Relaxed structures: P63mc BeO(0001)A on P-3m1 MgO2H2(0001)

4 cells of BeO(0001)A on 3 of MgO2H2(0001), with [2-1-10] along [1-100]; the film is strained by +0.5% and +0.5% in the plane and −0.1% along its normal. The learned potential PET-MAD placed the film on the substrate, for up to three pairs of terminations. DFT then relaxed up to 6 Å on each side of the interface, with the rest of the substrate held and the rest of the film rigid, and the same atoms of each slab alone.

The interface (36 Be, 24 H, 12 Mg and 60 O atoms), relaxed in r2SCAN+rVV10:
132
Lattice="0 5.4035 0 -4.6796 -2.7018 0 0 0 51.2" pbc="T T F"
H -4.668 0.891 6.84
H -1.549 0.891 6.84
H -3.109 3.593 6.84
O -4.675 0.896 7.795
O -1.555 0.896 7.795
O -3.115 3.598 7.795
Mg -3.115 -0.004 8.819
Mg -4.675 2.698 8.819
Mg -1.555 2.698 8.819
O -4.673 -0.906 9.865
O -3.113 1.796 9.865
O -1.553 4.498 9.865
H -4.678 -0.904 10.824
H -3.118 1.798 10.824
H -1.558 4.5 10.824
H -3.12 -1.801 11.445
H -1.56 0.901 11.445
H 0 3.602 11.445
O -3.12 -1.801 12.41
O -1.56 0.901 12.41
O 0 3.602 12.41
Mg -3.12 0 13.448
Mg 0 0 13.448
Mg -1.56 2.702 13.448
O -1.56 -0.901 14.485
O -3.12 1.801 14.485
O 0 1.801 14.485
H -1.56 -0.901 15.45
H -3.12 1.801 15.45
H 0 1.801 15.45
H -3.12 -1.801 16.019
H -1.56 0.901 16.019
H 0 3.602 16.019
O -3.12 -1.801 16.983
O -1.56 0.901 16.983
O 0 3.602 16.983
Mg -3.12 0 18.021
Mg 0 0 18.021
Mg -1.56 2.702 18.021
O -1.56 -0.901 19.059
O -3.12 1.801 19.059
O 0 1.801 19.059
H -0.185 1.802 20.003
H -3.048 1.968 20.005
H -1.46 4.36 20.006
H -4.409 0.921 20.631
H -3.331 -1.688 20.677
H -1.817 0.649 20.682
O -1.681 0.827 21.618
O -4.669 0.882 21.555
O -3.21 3.544 21.617
Mg -1.556 2.683 22.426
Mg -0.105 -0.055 22.686
Mg -3.196 -0.061 22.795
O -0.167 1.772 23.617
O -1.65 4.325 23.647
O -3.36 1.719 23.939
H -2.754 2.371 24.336
H -0.443 1.851 24.553
H -1.391 4.082 24.559
Be -3.725 1.545 25.714
Be -3.707 -1.231 26.078
Be -1.343 0.163 26.074
O -2.933 0.155 26.206
O -0.558 1.463 26.227
O -2.988 2.852 26.22
O -0.552 4.266 26.171
Be -0.612 1.544 27.838
Be -2.904 2.829 27.805
Be -0.584 4.165 27.784
Be -2.946 0.174 27.901
O -3.711 -1.188 28.375
O -1.38 0.154 28.364
O -3.715 1.501 28.393
O -1.374 2.861 28.39
Be -3.717 -1.198 30.02
Be -1.378 0.153 30.02
Be -3.717 1.504 30.02
Be -1.378 2.854 30.02
O -2.938 0.153 30.551
O -0.599 1.503 30.551
O -2.938 2.854 30.551
O -0.599 4.205 30.551
Be -2.939 0.155 32.203
Be -0.599 1.506 32.203
Be -2.939 2.857 32.203
Be -0.599 4.207 32.203
O -3.718 -1.196 32.732
O -1.378 0.155 32.732
O -3.718 1.506 32.732
O -1.378 2.857 32.732
Be -3.717 -1.198 34.384
Be -1.378 0.153 34.384
Be -3.717 1.504 34.384
Be -1.378 2.854 34.384
O -2.938 0.153 34.915
O -0.599 1.503 34.915
O -2.938 2.854 34.915
O -0.599 4.205 34.915
Be -2.939 0.155 36.567
Be -0.599 1.506 36.567
Be -2.939 2.857 36.567
Be -0.599 4.207 36.567
O -3.718 -1.196 37.096
O -1.378 0.155 37.096
O -3.718 1.506 37.096
O -1.378 2.857 37.096
Be -3.717 -1.198 38.748
Be -1.378 0.153 38.748
Be -3.717 1.504 38.748
Be -1.378 2.854 38.748
O -2.938 0.153 39.279
O -0.599 1.503 39.279
O -2.938 2.854 39.279
O -0.599 4.205 39.279
Be -2.939 0.153 40.895
Be -0.602 1.512 40.929
Be -2.93 2.855 40.93
Be -0.603 4.2 40.929
O -3.718 -1.198 41.425
O -1.378 0.155 41.425
O -3.719 1.505 41.423
O -1.378 2.856 41.548
Be -3.662 -1.103 43.038
Be -1.485 0.155 43.039
Be -3.662 1.41 43.035
Be -1.377 2.855 43.293
O -2.936 0.154 43.527
O -0.549 1.421 43.685
O -3.033 2.854 43.684
O -0.55 4.289 43.685
Be -4.496 -2.55 44.243

The strained slab of P63mc BeO(0001)A alone (36 Be and 36 O atoms), relaxed in r2SCAN+rVV10:
72
Lattice="0 5.4035 0 -4.6796 -2.7018 0 0 0 32" pbc="T T F"
Be -3.895 -1.341 6.882
Be -1.488 0.048 6.882
Be -3.894 1.437 6.882
O -3.093 0.048 7.038
O -0.721 1.344 7.075
O -3.155 2.75 7.075
O -0.721 4.155 7.075
Be -0.771 1.431 8.672
Be -3.055 2.75 8.672
Be -0.771 4.068 8.672
Be -3.092 0.048 8.782
O -3.868 -1.295 9.248
O -1.542 0.048 9.248
O -3.868 1.391 9.248
O -1.533 2.75 9.263
Be -3.872 -1.303 10.891
Be -1.532 0.048 10.891
Be -3.872 1.399 10.891
Be -1.532 2.75 10.891
O -3.093 0.048 11.422
O -0.753 1.399 11.422
O -3.093 2.75 11.422
O -0.753 4.101 11.422
Be -3.093 0.05 13.074
Be -0.753 1.401 13.074
Be -3.093 2.752 13.074
Be -0.753 4.103 13.074
O -3.873 -1.3 13.604
O -1.533 0.05 13.604
O -3.873 1.401 13.604
O -1.533 2.752 13.604
Be -3.872 -1.303 15.255
Be -1.532 0.048 15.255
Be -3.872 1.399 15.255
Be -1.532 2.75 15.255
O -3.093 0.048 15.786
O -0.753 1.399 15.786
O -3.093 2.75 15.786
O -0.753 4.101 15.786
Be -3.093 0.05 17.438
Be -0.753 1.401 17.438
Be -3.093 2.752 17.438
Be -0.753 4.103 17.438
O -3.873 -1.3 17.968
O -1.533 0.05 17.968
O -3.873 1.401 17.968
O -1.533 2.752 17.968
Be -3.872 -1.303 19.619
Be -1.532 0.048 19.619
Be -3.872 1.399 19.619
Be -1.532 2.75 19.619
O -3.093 0.048 20.15
O -0.753 1.399 20.15
O -3.093 2.75 20.15
O -0.753 4.101 20.15
Be -3.094 0.049 21.766
Be -0.757 1.408 21.801
Be -3.085 2.75 21.801
Be -0.757 4.095 21.801
O -3.873 -1.303 22.296
O -1.532 0.05 22.296
O -3.873 1.401 22.295
O -1.533 2.752 22.42
Be -3.817 -1.207 23.909
Be -1.64 0.05 23.91
Be -3.816 1.305 23.906
Be -1.532 2.751 24.165
O -3.091 0.049 24.398
O -0.704 1.317 24.556
O -3.188 2.75 24.556
O -0.705 4.184 24.556
Be -4.651 -2.655 25.114

The interface (36 Be, 24 H, 12 Mg and 60 O atoms), relaxed in r2SCAN+rVV10:
132
Lattice="0 5.4035 0 -4.6796 -2.7018 0 0 0 51.84" pbc="T T F"
H -4.668 0.891 6.741
H -1.549 0.891 6.741
H -3.109 3.593 6.741
O -4.675 0.896 7.695
O -1.555 0.896 7.695
O -3.115 3.598 7.695
Mg -3.115 -0.004 8.719
Mg -4.675 2.698 8.719
Mg -1.555 2.698 8.719
O -4.673 -0.906 9.765
O -3.113 1.796 9.765
O -1.553 4.498 9.765
H -4.678 -0.904 10.724
H -3.118 1.798 10.724
H -1.558 4.5 10.724
H -3.12 -1.801 11.345
H -1.56 0.901 11.345
H 0 3.602 11.345
O -3.12 -1.801 12.31
O -1.56 0.901 12.31
O 0 3.602 12.31
Mg -3.12 0 13.348
Mg 0 0 13.348
Mg -1.56 2.702 13.348
O -1.56 -0.901 14.386
O -3.12 1.801 14.386
O 0 1.801 14.386
H -1.56 -0.901 15.35
H -3.12 1.801 15.35
H 0 1.801 15.35
H -3.12 -1.801 15.919
H -1.56 0.901 15.919
H 0 3.602 15.919
O -3.12 -1.801 16.884
O -1.56 0.901 16.884
O 0 3.602 16.884
Mg -3.12 0 17.921
Mg 0 0 17.921
Mg -1.56 2.702 17.921
O -1.56 -0.901 18.959
O -3.12 1.801 18.959
O 0 1.801 18.959
H -2.978 1.822 19.91
H -0.094 1.916 19.91
H -1.616 4.365 19.91
H -3.339 -1.756 20.561
H -1.502 0.69 20.561
H -4.541 1.056 20.562
O -3.164 -1.795 21.506
O -4.664 0.919 21.506
O -1.561 0.86 21.506
Mg -1.571 2.696 22.419
Mg -3.13 -0.005 22.599
Mg -0.009 5.397 22.645
O -3.093 1.804 23.588
O -0.036 1.822 23.594
O -1.581 4.46 23.593
H -2.749 1.957 24.471
H -0.348 2.036 24.475
H -1.639 4.085 24.473
O -1.631 2.658 26.053
Be -0.967 1.496 27.039
Be -2.971 2.659 27.038
Be -0.962 3.814 27.041
O -0.074 5.358 27.373
Be -3.194 -0.046 27.607
O -2.435 -1.358 27.796
O -2.437 1.268 27.794
O -0.03 2.654 27.797
Be -0.075 5.357 29.207
Be -2.407 1.319 29.405
Be -0.091 2.655 29.405
Be -2.406 3.993 29.405
O -3.194 -0.046 29.927
O -0.846 1.289 29.886
O -3.212 2.656 29.886
O -0.846 4.021 29.886
Be -3.194 -0.046 31.54
Be -0.855 1.305 31.54
Be -3.194 2.656 31.54
Be -0.855 4.006 31.54
O -2.415 1.304 32.071
O -0.075 2.655 32.071
O -2.415 4.006 32.071
O -0.075 5.357 32.071
Be -2.416 1.307 33.723
Be -0.076 2.658 33.723
Be -2.416 4.008 33.723
Be -0.076 5.359 33.723
O -3.195 -0.044 34.253
O -0.855 1.307 34.253
O -3.195 2.658 34.253
O -0.855 4.009 34.253
Be -3.194 -0.046 35.904
Be -0.855 1.305 35.904
Be -3.194 2.656 35.904
Be -0.855 4.006 35.904
O -2.415 1.304 36.435
O -0.075 2.655 36.435
O -2.415 4.006 36.435
O -0.075 5.357 36.435
Be -2.416 1.307 38.087
Be -0.076 2.658 38.087
Be -2.416 4.008 38.087
Be -0.076 5.359 38.087
O -3.195 -0.044 38.617
O -0.855 1.307 38.617
O -3.195 2.658 38.617
O -0.855 4.009 38.617
Be -3.194 -0.046 40.268
Be -0.855 1.305 40.268
Be -3.194 2.656 40.268
Be -0.855 4.006 40.268
O -2.415 1.304 40.799
O -0.075 2.655 40.799
O -2.415 4.006 40.799
O -0.075 5.357 40.799
Be -2.432 -1.368 42.434
Be -2.433 1.276 42.434
Be -0.042 2.656 42.434
Be -0.075 5.357 42.437
O -3.195 -0.046 42.939
O -0.846 1.29 42.987
O -3.212 2.656 42.989
O -0.847 4.022 42.989
Be -0.996 1.551 44.564
Be -2.912 2.657 44.565
Be -0.996 3.766 44.567
Be -3.196 -0.045 44.678
O -2.415 -1.395 45.079
O -2.414 1.304 45.078
O -0.075 2.658 45.078

The strained slab of P63mc BeO(0001)A alone (36 Be and 36 O atoms), relaxed in r2SCAN+rVV10:
72
Lattice="0 5.4035 0 -4.6796 -2.7018 0 0 0 33.6" pbc="T T F"
O -1.641 2.652 7.285
Be -0.98 1.508 8.261
Be -2.963 2.652 8.261
Be -0.98 3.796 8.26
O -0.082 5.354 8.595
Be -3.2 -0.05 8.861
O -2.443 -1.363 9.03
O -2.443 1.263 9.03
O -0.037 2.652 9.03
Be -0.081 5.354 10.423
Be -2.411 1.317 10.634
Be -0.1 2.652 10.635
Be -2.411 3.986 10.634
O -0.852 1.286 11.118
O -3.218 2.652 11.118
O -0.852 4.018 11.118
O -3.2 -0.05 11.158
Be -3.2 -0.05 12.768
Be -0.86 1.301 12.768
Be -3.2 2.652 12.768
Be -0.86 4.003 12.768
O -2.421 1.301 13.299
O -0.081 2.652 13.299
O -2.421 4.003 13.299
O -0.081 5.354 13.299
Be -2.421 -1.398 14.951
Be -0.082 -0.048 14.951
Be -2.421 1.303 14.951
Be -0.082 2.654 14.951
O -3.2 -0.047 15.48
O -0.861 1.304 15.48
O -3.2 2.654 15.48
O -0.861 4.005 15.48
Be -3.2 -0.05 17.132
Be -0.86 1.301 17.132
Be -3.2 2.652 17.132
Be -0.86 4.003 17.132
O -2.421 1.301 17.663
O -0.081 2.652 17.663
O -2.421 4.003 17.663
O -0.081 5.354 17.663
Be -2.421 -1.398 19.315
Be -0.082 -0.048 19.315
Be -2.421 1.303 19.315
Be -0.082 2.654 19.315
O -3.2 -0.047 19.844
O -0.861 1.304 19.844
O -3.2 2.654 19.844
O -0.861 4.005 19.844
Be -3.2 -0.05 21.495
Be -0.86 1.301 21.495
Be -3.2 2.652 21.495
Be -0.86 4.003 21.495
O -2.421 1.301 22.027
O -0.081 2.652 22.027
O -2.421 4.003 22.027
O -0.081 5.354 22.027
Be -2.438 -1.371 23.662
Be -2.439 1.273 23.662
Be -0.048 2.653 23.661
Be -0.081 5.354 23.665
O -3.201 -0.049 24.166
O -0.852 1.287 24.215
O -3.218 2.653 24.217
O -0.852 4.019 24.217
Be -1.002 1.547 25.792
Be -2.918 2.653 25.793
Be -1.002 3.763 25.794
Be -3.202 -0.048 25.906
O -2.421 -1.398 26.307
O -2.42 1.301 26.306
O -0.081 2.655 26.306
